Relaxed surfaces of AlCu17P9 (I-4m2)

Miller indices refer to the conventional cell with roughly a = 11.7 Å, c = 5.5 Å. A slab's termination, or an adsorbate's site, needn't be the most stable one. Unless it was free, the lattice is the bulk crystal's, which may come from another functional.

A (301) slab (3 Al, 51 Cu and 27 P atoms), relaxed in r2SCAN with the first 44 atoms held:
81
Lattice="11.6321 0 0 5.7951 10.0857 0 0 0 22.9397" pbc="T T F"
Cu 15.466 8.951 6.044
Cu 7.72 2.218 6.187
P 5.778 3.344 6.187
Cu 5.769 5.588 6.187
Cu 3.863 2.236 6.515
Cu 11.575 2.241 6.456
Cu 13.519 5.546 6.471
Cu 7.71 8.92 6.456
Cu 11.544 8.959 6.471
P 15.458 6.713 6.6
P 13.521 10.059 6.6
P 13.529 3.327 6.705
P 9.616 3.375 6.725
P 7.717 6.656 6.725
P 11.583 6.704 6.66
P 9.624 10.073 6.705
P 17.379 10.058 6.657
Cu 13.497 7.811 7.444
Cu 5.847 1.165 7.503
Cu 9.585 1.173 7.461
Al 7.559 4.375 7.51
Cu 3.924 4.49 7.503
Cu 11.467 4.538 7.46
Cu 5.792 7.726 7.461
Cu 9.648 7.682 7.46
Cu 1.902 1.101 7.569
Cu 15.495 8.968 8.436
Cu 13.511 3.376 9.045
Cu 11.599 6.713 8.988
Cu 9.658 10.033 9.045
Cu 0.057 0.033 9.111
Cu 7.67 0.038 9.103
Cu 9.711 3.332 9.107
Cu 3.855 6.631 9.103
Cu 7.727 6.76 9.107
P 7.689 4.45 9.848
P 1.926 1.115 9.923
P 9.679 1.115 9.869
P 5.8 1.166 9.851
P 3.901 4.448 9.851
P 11.611 4.474 9.867
P 5.789 7.837 9.869
P 9.664 7.838 9.867
P 13.543 7.838 9.868
Cu 7.797 2.126 10.647
Cu 5.728 5.701 10.647
Al 3.85 2.228 10.778
Cu 11.66 2.228 10.774
Cu 13.695 5.448 10.791
Cu 7.741 9 10.774
Cu 11.546 9.16 10.791
Cu 9.488 5.491 10.871
Cu 15.505 8.973 10.944
Cu 11.663 6.75 11.256
Cu 6.538 3.784 11.73
Cu 9.627 1.159 12.184
Cu 5.801 7.769 12.184
Cu 5.818 1.211 12.257
Cu 3.949 4.442 12.257
Cu 11.525 4.501 12.271
Cu 9.644 7.751 12.271
Cu 13.567 7.852 12.326
P 11.583 2.277 13.142
Cu 13.53 3.326 13.066
P 7.744 8.909 13.142
Cu 9.624 10.075 13.066
P 3.778 2.187 13.234
P 13.51 5.608 13.166
P 11.594 8.92 13.166
P 7.675 2.26 13.283
P 5.783 5.529 13.283
P 9.631 5.574 13.325
P 15.478 8.958 13.309
Al 0.056 0.032 13.375
Cu 7.72 0.02 13.383
Cu 9.667 3.309 13.39
Cu 3.863 6.684 13.383
Cu 7.685 6.733 13.39
Cu 11.564 6.692 13.716
Cu 5.595 3.238 13.89
Cu 7.68 4.445 13.938
